Relaxed structures from a DFT study of Co on Se's site in free-standing monolayer 2H-MoSe2

They can include metastable forms and reference structures, such as a clean host or a free molecule. Learned potentials proposed many of the starting structures, and made any amorphous part.

A slab (CoMo36Se71, charge +1, net moment 2 μB), relaxed in rev-vdW-DF2:
108
Lattice="19.8217 0 0 -9.9108 17.1661 0 0 0 19" pbc="T T F"
Se 0.002 1.906 7.732
Se 3.319 1.916 7.825
Se 16.516 1.921 7.836
Se -1.665 4.763 7.836
Se 1.661 4.779 7.829
Se -8.259 16.194 7.825
Se 8.255 16.199 7.829
Se 6.613 1.916 7.899
Se 9.913 1.914 7.913
Se 13.214 1.916 7.901
Se 4.961 4.771 7.896
Se 8.262 4.772 7.915
Se 11.561 4.772 7.916
Se 14.861 4.771 7.899
Se -3.311 7.625 7.901
Se -0.003 7.637 7.886
Se 3.311 7.63 7.899
Se 6.611 7.63 7.915
Se 9.911 7.629 7.921
Se 13.21 7.629 7.916
Se -4.96 10.485 7.913
Se -1.655 10.49 7.903
Se 1.655 10.49 7.904
Se 4.961 10.487 7.913
Se 8.261 10.486 7.915
Se 11.561 10.486 7.915
Se -6.612 13.342 7.899
Se -3.303 13.345 7.902
Se 3.305 13.348 7.904
Se 6.61 13.344 7.899
Se 9.911 13.345 7.896
Se 0.001 13.351 7.906
Se -4.942 16.205 7.878
Se -1.646 16.215 7.902
Se 1.651 16.216 7.903
Se 4.947 16.211 7.886
Mo 0.006 0.057 9.443
Mo 1.606 2.828 9.443
Mo 3.28 0.014 9.51
Mo 16.546 0.021 9.518
Mo -1.597 2.829 9.467
Mo -0.004 5.687 9.518
Mo 6.601 0.006 9.565
Mo 9.912 0.003 9.58
Mo 13.222 0.007 9.569
Mo 4.931 2.856 9.555
Mo 8.254 2.864 9.585
Mo 11.57 2.864 9.586
Mo 14.892 2.86 9.56
Mo -3.29 5.701 9.56
Mo 3.289 5.704 9.554
Mo 6.603 5.719 9.584
Mo 9.911 5.722 9.593
Mo 13.218 5.72 9.586
Mo -1.654 8.573 9.569
Mo 1.652 8.572 9.568
Mo 4.954 8.576 9.585
Mo 8.259 8.583 9.593
Mo 11.563 8.583 9.593
Mo 14.868 8.575 9.586
Mo -3.306 11.442 9.58
Mo 0 11.439 9.577
Mo 3.306 11.443 9.58
Mo 6.612 11.448 9.585
Mo 9.911 11.449 9.584
Mo 13.21 11.447 9.585
Mo -8.267 14.328 9.555
Mo -4.963 14.307 9.565
Mo -1.655 14.307 9.575
Mo 1.656 14.308 9.577
Mo 4.965 14.31 9.568
Mo 8.267 14.327 9.554
Co 0.075 1.865 11.201
Se 3.211 1.894 11.187
Se 6.581 1.908 11.241
Se 13.243 1.909 11.244
Se 16.609 1.906 11.197
Se -1.605 4.69 11.197
Se 1.602 4.691 11.183
Se 4.935 4.756 11.238
Se 14.884 4.758 11.243
Se -3.291 7.604 11.244
Se -0.001 7.59 11.219
Se 3.291 7.604 11.242
Se -1.651 10.48 11.248
Se 1.651 10.479 11.247
Se -6.621 13.374 11.241
Se -3.312 13.357 11.245
Se 0 13.351 11.247
Se 3.313 13.358 11.247
Se 6.622 13.375 11.242
Se 9.911 13.375 11.238
Se -4.985 16.23 11.214
Se -1.661 16.217 11.245
Se 1.662 16.217 11.248
Se 4.989 16.234 11.219
Se -8.293 16.299 11.187
Se 8.302 16.294 11.183
Se 9.912 1.908 11.256
Se 8.253 4.766 11.263
Se 11.568 4.766 11.263
Se 6.602 7.625 11.262
Se 9.911 7.629 11.268
Se 13.219 7.625 11.263
Se -4.955 10.489 11.256
Se 4.956 10.49 11.256
Se 8.26 10.497 11.262
Se 11.562 10.497 11.262

A slab (CoMo36Se71, net moment 1 μB), relaxed in rev-vdW-DF2:
108
Lattice="19.8217 0 0 -9.9108 17.1661 0 0 0 19" pbc="T T F"
Se 0 1.911 7.754
Se 3.328 1.908 7.798
Se 16.494 1.908 7.799
Se -1.663 4.778 7.818
Se 1.662 4.778 7.817
Se -8.259 16.204 7.82
Se 8.259 16.204 7.821
Se 6.614 1.911 7.875
Se 9.911 1.909 7.889
Se 13.208 1.911 7.876
Se 4.96 4.774 7.877
Se 8.262 4.773 7.892
Se 11.56 4.773 7.893
Se 14.862 4.774 7.878
Se -3.309 7.631 7.888
Se 0 7.627 7.885
Se 3.308 7.631 7.886
Se 6.61 7.634 7.898
Se 9.911 7.634 7.903
Se 13.212 7.634 7.899
Se -4.958 10.489 7.901
Se -1.653 10.486 7.895
Se 1.653 10.486 7.894
Se 4.958 10.489 7.9
Se 8.26 10.493 7.901
Se 11.562 10.493 7.901
Se -6.61 13.348 7.885
Se -3.303 13.344 7.889
Se 0 13.345 7.892
Se 3.303 13.345 7.889
Se 6.61 13.348 7.885
Se 9.911 13.354 7.885
Se -4.946 16.206 7.866
Se -1.648 16.209 7.882
Se 1.648 16.209 7.883
Se 4.946 16.206 7.866
Mo 1.651 2.835 9.44
Mo 18.17 2.836 9.441
Mo 3.289 0.018 9.503
Mo 6.605 0.003 9.545
Mo 13.216 0.003 9.546
Mo 16.533 0.018 9.503
Mo 0 0.053 9.455
Mo 4.941 2.855 9.531
Mo 14.881 2.854 9.533
Mo -3.292 5.708 9.542
Mo 0 5.68 9.517
Mo 3.292 5.708 9.54
Mo -8.262 14.33 9.541
Mo 8.262 14.33 9.542
Mo 9.911 -0.001 9.558
Mo 8.255 2.861 9.56
Mo 11.567 2.861 9.56
Mo 6.606 5.721 9.562
Mo 9.911 5.723 9.57
Mo 13.216 5.721 9.563
Mo -4.953 8.578 9.571
Mo -1.654 8.571 9.561
Mo 1.654 8.571 9.561
Mo 4.953 8.578 9.57
Mo 8.258 8.587 9.575
Mo 11.563 8.587 9.575
Mo -3.303 11.442 9.568
Mo 0 11.437 9.566
Mo 3.303 11.442 9.568
Mo -6.61 11.452 9.571
Mo 6.61 11.452 9.57
Mo 9.911 11.454 9.569
Mo -4.96 14.308 9.551
Mo -1.654 14.304 9.56
Mo 1.654 14.304 9.56
Mo 4.96 14.308 9.552
Co 0.003 1.927 11.054
Se 3.234 1.903 11.181
Se 6.585 1.907 11.218
Se 9.911 1.906 11.23
Se 13.236 1.907 11.219
Se 16.587 1.903 11.182
Se -1.619 4.683 11.184
Se 1.62 4.683 11.182
Se 4.941 4.754 11.215
Se 8.254 4.764 11.237
Se 11.567 4.764 11.238
Se 14.88 4.754 11.217
Se -3.294 7.603 11.232
Se 0 7.584 11.211
Se 3.295 7.602 11.231
Se 6.603 7.624 11.242
Se 9.911 7.63 11.246
Se 13.218 7.625 11.243
Se -4.956 10.491 11.241
Se -1.651 10.478 11.238
Se 1.651 10.478 11.237
Se 4.956 10.491 11.241
Se 8.26 10.5 11.245
Se 11.561 10.5 11.245
Se -6.62 13.378 11.228
Se -3.31 13.358 11.232
Se 0 13.351 11.232
Se 3.31 13.358 11.232
Se 6.62 13.378 11.228
Se 9.911 13.383 11.223
Se -4.98 16.232 11.201
Se -1.659 16.216 11.227
Se 1.659 16.216 11.227
Se 4.98 16.232 11.201
Se -8.292 16.297 11.179
Se 8.293 16.297 11.179

A slab (CoMo36Se71, charge -1, net moment 2 μB), relaxed in r2SCAN+rVV10:
108
Lattice="19.822 0 0 -9.911 17.1663 0 0 0 19" pbc="T T F"
Se -0.026 1.893 7.789
Se 16.5 1.912 7.826
Se -1.67 4.856 7.77
Se -8.192 16.154 7.771
Se 8.254 16.194 7.826
Se 3.285 1.905 7.854
Se 6.595 1.911 7.905
Se 9.906 1.912 7.915
Se 13.21 1.914 7.896
Se 1.641 4.753 7.854
Se 4.934 4.756 7.911
Se 8.242 4.764 7.92
Se 11.549 4.767 7.908
Se 14.854 4.777 7.875
Se 3.301 7.617 7.905
Se 6.595 7.617 7.92
Se 9.898 7.622 7.914
Se 13.207 7.633 7.894
Se -3.311 7.663 7.869
Se 0.007 7.664 7.865
Se -4.948 10.495 7.887
Se -1.639 10.51 7.884
Se 1.666 10.503 7.9
Se 4.957 10.484 7.916
Se 8.251 10.479 7.908
Se 11.562 10.482 7.894
Se -6.583 13.329 7.869
Se 6.611 13.345 7.896
Se 9.912 13.336 7.876
Se -3.28 13.353 7.884
Se 0.019 13.363 7.901
Se 3.317 13.358 7.907
Se -4.922 16.202 7.865
Se -1.634 16.218 7.899
Se 1.664 16.221 7.907
Se 4.969 16.22 7.896
Mo -1.657 2.977 9.399
Mo -9.813 17.105 9.399
Mo 16.559 0.024 9.513
Mo 1.564 2.809 9.49
Mo 4.917 2.841 9.55
Mo 14.882 2.868 9.525
Mo -3.295 5.746 9.505
Mo -0.029 5.736 9.492
Mo 3.267 5.698 9.55
Mo 13.213 5.727 9.548
Mo -4.954 8.591 9.543
Mo -1.651 8.599 9.53
Mo 1.65 8.59 9.548
Mo -6.6 11.441 9.543
Mo -3.294 11.45 9.544
Mo 9.915 11.44 9.548
Mo -8.234 14.301 9.505
Mo -4.941 14.298 9.53
Mo 8.273 14.316 9.526
Mo -6.61 17.135 9.492
Mo -3.299 17.161 9.548
Mo 9.92 0.002 9.566
Mo 13.231 0.011 9.556
Mo 8.245 2.856 9.572
Mo 11.567 2.862 9.565
Mo 6.585 5.709 9.576
Mo 9.901 5.717 9.572
Mo 4.944 8.573 9.572
Mo 8.25 8.577 9.572
Mo 11.56 8.582 9.558
Mo 6.611 11.447 9.566
Mo 0.009 11.453 9.553
Mo 3.31 11.451 9.566
Mo -1.64 14.309 9.553
Mo 1.667 14.314 9.563
Mo 4.973 14.315 9.557
Co -0.162 1.814 11.005
Se 16.629 1.954 11.144
Se 8.355 16.286 11.145
Se 3.193 1.863 11.167
Se 6.572 1.896 11.213
Se 9.911 1.908 11.223
Se 13.25 1.919 11.208
Se 1.558 4.694 11.166
Se 4.909 4.742 11.216
Se -1.63 4.763 11.158
Se 8.244 4.76 11.23
Se 11.571 4.771 11.218
Se 14.891 4.776 11.177
Se -3.294 7.63 11.186
Se -0.009 7.62 11.178
Se 3.276 7.604 11.213
Se 6.593 7.62 11.23
Se 9.91 7.629 11.223
Se 13.223 7.632 11.206
Se -4.947 10.495 11.201
Se -1.647 10.492 11.201
Se 1.653 10.491 11.213
Se 4.956 10.491 11.223
Se 8.265 10.496 11.218
Se 11.569 10.496 11.207
Se -6.603 13.36 11.186
Se -3.3 13.355 11.201
Se 0.009 13.357 11.213
Se 3.323 13.365 11.219
Se 6.635 13.376 11.208
Se 9.93 13.369 11.178
Se -8.253 16.234 11.159
Se -4.968 16.209 11.178
Se -1.651 16.213 11.213
Se 1.673 16.223 11.219
Se 5.006 16.242 11.192

A slab (CoMo36Se71, charge -1, net moment 2 μB), relaxed in rev-vdW-DF2:
108
Lattice="19.8217 0 0 -9.9108 17.1661 0 0 0 19" pbc="T T F"
Se -1.665 4.899 7.729
Se -8.152 16.135 7.73
Se -0.048 1.879 7.792
Se 16.492 1.913 7.839
Se -3.309 7.684 7.849
Se -6.563 13.32 7.85
Se 8.251 16.187 7.839
Se 3.253 1.913 7.884
Se 6.585 1.913 7.918
Se 9.902 1.913 7.929
Se 13.211 1.916 7.911
Se 1.632 4.721 7.884
Se 4.922 4.749 7.931
Se 8.231 4.76 7.931
Se 11.54 4.764 7.91
Se 14.848 4.776 7.868
Se 3.298 7.607 7.918
Se 6.586 7.609 7.931
Se 9.889 7.617 7.913
Se 13.202 7.634 7.881
Se 0.02 7.669 7.867
Se -4.939 10.5 7.869
Se -1.625 10.52 7.877
Se 1.677 10.508 7.908
Se 4.956 10.48 7.93
Se 8.244 10.474 7.91
Se 11.56 10.478 7.881
Se 6.613 13.344 7.912
Se 9.909 13.331 7.868
Se -3.265 13.359 7.877
Se 0.035 13.371 7.909
Se 3.33 13.366 7.926
Se -4.912 16.21 7.867
Se -1.624 16.225 7.908
Se 1.678 16.228 7.926
Se 4.992 16.233 7.933
Mo -1.693 3.034 9.402
Mo -9.781 17.045 9.403
Mo 1.521 2.784 9.535
Mo 14.884 2.877 9.549
Mo -0.032 5.738 9.506
Mo -3.302 5.77 9.498
Mo -4.955 8.6 9.541
Mo -1.649 8.609 9.536
Mo -6.593 11.436 9.541
Mo -3.287 11.454 9.549
Mo -8.217 14.283 9.499
Mo -4.932 14.295 9.536
Mo 8.282 14.313 9.549
Mo -6.609 17.13 9.506
Mo 9.926 0.005 9.595
Mo 13.241 0.019 9.595
Mo 16.584 0.038 9.57
Mo 4.903 2.834 9.584
Mo 8.238 2.855 9.6
Mo 11.565 2.866 9.591
Mo 3.255 5.69 9.584
Mo 6.577 5.705 9.605
Mo 9.896 5.716 9.591
Mo 13.209 5.732 9.555
Mo 1.653 8.594 9.572
Mo 4.94 8.568 9.6
Mo 8.246 8.573 9.591
Mo 11.558 8.581 9.562
Mo 6.613 11.443 9.592
Mo 9.917 11.434 9.555
Mo 0.017 11.458 9.572
Mo 3.315 11.455 9.595
Mo -1.631 14.312 9.572
Mo 1.677 14.32 9.595
Mo 4.985 14.318 9.595
Mo -3.293 17.162 9.572
Co -0.554 1.588 10.809
Se 3.17 1.851 11.212
Se 16.63 1.981 11.222
Se 1.537 4.68 11.211
Se -1.655 4.804 11.18
Se 14.893 4.799 11.199
Se -3.299 7.644 11.201
Se -0.014 7.624 11.207
Se 13.224 7.639 11.224
Se -4.944 10.497 11.217
Se -1.646 10.496 11.226
Se 11.576 10.494 11.224
Se -6.592 13.348 11.201
Se -3.296 13.353 11.226
Se 9.95 13.359 11.199
Se -8.229 16.192 11.18
Se -4.966 16.203 11.207
Se 5.018 16.249 11.248
Se 8.379 16.273 11.223
Se 6.565 1.891 11.257
Se 9.91 1.912 11.266
Se 13.253 1.934 11.253
Se 4.899 4.736 11.263
Se 8.241 4.761 11.271
Se 11.572 4.78 11.25
Se 3.269 7.601 11.257
Se 6.592 7.618 11.271
Se 9.913 7.63 11.252
Se 1.654 10.495 11.253
Se 4.959 10.487 11.266
Se 8.274 10.493 11.251
Se 0.013 13.359 11.251
Se 3.33 13.367 11.268
Se 6.65 13.372 11.254
Se -1.647 16.212 11.253
Se 1.678 16.228 11.268

A slab (CoMo36Se71, charge -2, net moment 3 μB), relaxed in rev-vdW-DF2:
108
Lattice="19.8217 0 0 -9.9108 17.1661 0 0 0 19" pbc="T T F"
Se 0.007 1.904 7.772
Se 3.332 1.897 7.8
Se 16.499 1.89 7.81
Se -1.646 4.793 7.81
Se 1.66 4.825 7.774
Se -0.001 7.661 7.843
Se -8.236 16.193 7.8
Se 4.928 16.197 7.843
Se 8.214 16.177 7.774
Se 6.617 1.904 7.867
Se 9.914 1.906 7.886
Se 13.212 1.903 7.871
Se 4.961 4.77 7.859
Se 8.266 4.765 7.885
Se 11.57 4.764 7.89
Se 14.877 4.762 7.874
Se -3.302 7.634 7.871
Se 3.307 7.647 7.857
Se 6.611 7.631 7.879
Se 9.917 7.626 7.891
Se 13.222 7.625 7.89
Se -4.953 10.489 7.886
Se -1.656 10.502 7.874
Se 1.647 10.504 7.866
Se 4.952 10.493 7.874
Se 8.26 10.487 7.879
Se 11.569 10.486 7.885
Se -6.6 13.344 7.867
Se 3.289 13.348 7.866
Se 6.594 13.34 7.857
Se 9.913 13.346 7.859
Se -3.302 13.352 7.877
Se -0.007 13.355 7.877
Se -4.946 16.207 7.859
Se -1.651 16.211 7.877
Se 1.639 16.21 7.874
Mo -1.64 2.854 9.444
Mo 1.676 2.918 9.417
Mo 9.873 17.117 9.416
Mo 3.295 0.005 9.501
Mo 14.883 2.839 9.525
Mo 4.95 2.851 9.516
Mo -3.276 5.719 9.525
Mo 0.016 5.744 9.492
Mo 3.291 5.731 9.51
Mo 6.604 5.72 9.543
Mo -1.646 8.592 9.537
Mo 1.648 8.597 9.529
Mo 4.952 8.586 9.543
Mo -0.002 11.449 9.546
Mo 3.297 11.448 9.543
Mo 6.603 11.446 9.543
Mo 9.911 11.448 9.543
Mo -8.253 14.315 9.516
Mo -4.955 14.308 9.541
Mo 1.646 14.304 9.546
Mo 4.941 14.301 9.529
Mo 8.246 14.312 9.509
Mo 6.596 17.141 9.492
Mo -3.305 17.164 9.541
Mo 3.298 17.156 9.536
Mo 8.257 2.856 9.553
Mo 11.569 2.853 9.557
Mo 9.916 5.717 9.561
Mo 13.229 5.714 9.555
Mo -4.945 8.581 9.557
Mo 8.259 8.583 9.555
Mo 11.57 8.582 9.561
Mo -6.604 11.448 9.553
Mo -3.303 11.449 9.553
Mo -1.655 14.307 9.551
Mo -0.004 17.162 9.553
Co 0.046 1.88 10.935
Se 3.22 1.921 11.162
Se 6.582 1.906 11.212
Se 9.911 1.903 11.225
Se 13.242 1.896 11.212
Se 16.605 1.881 11.164
Se -1.586 4.706 11.164
Se 1.619 4.732 11.169
Se 14.907 4.745 11.2
Se 4.929 4.759 11.187
Se 8.25 4.765 11.222
Se 11.576 4.761 11.228
Se -3.279 7.611 11.213
Se 0.006 7.621 11.192
Se 3.289 7.619 11.2
Se 6.598 7.626 11.217
Se 9.912 7.629 11.228
Se 13.228 7.621 11.228
Se -4.952 10.492 11.225
Se -1.65 10.489 11.219
Se 1.65 10.489 11.214
Se 4.951 10.493 11.214
Se 8.258 10.5 11.217
Se 11.561 10.5 11.222
Se -6.619 13.374 11.212
Se -3.311 13.359 11.222
Se -0.002 13.353 11.22
Se 3.304 13.353 11.214
Se 6.609 13.369 11.2
Se 9.906 13.379 11.187
Se -4.982 16.228 11.196
Se -1.662 16.215 11.222
Se 1.654 16.211 11.219
Se 4.966 16.211 11.192
Se -8.313 16.278 11.162
Se 8.274 16.259 11.168
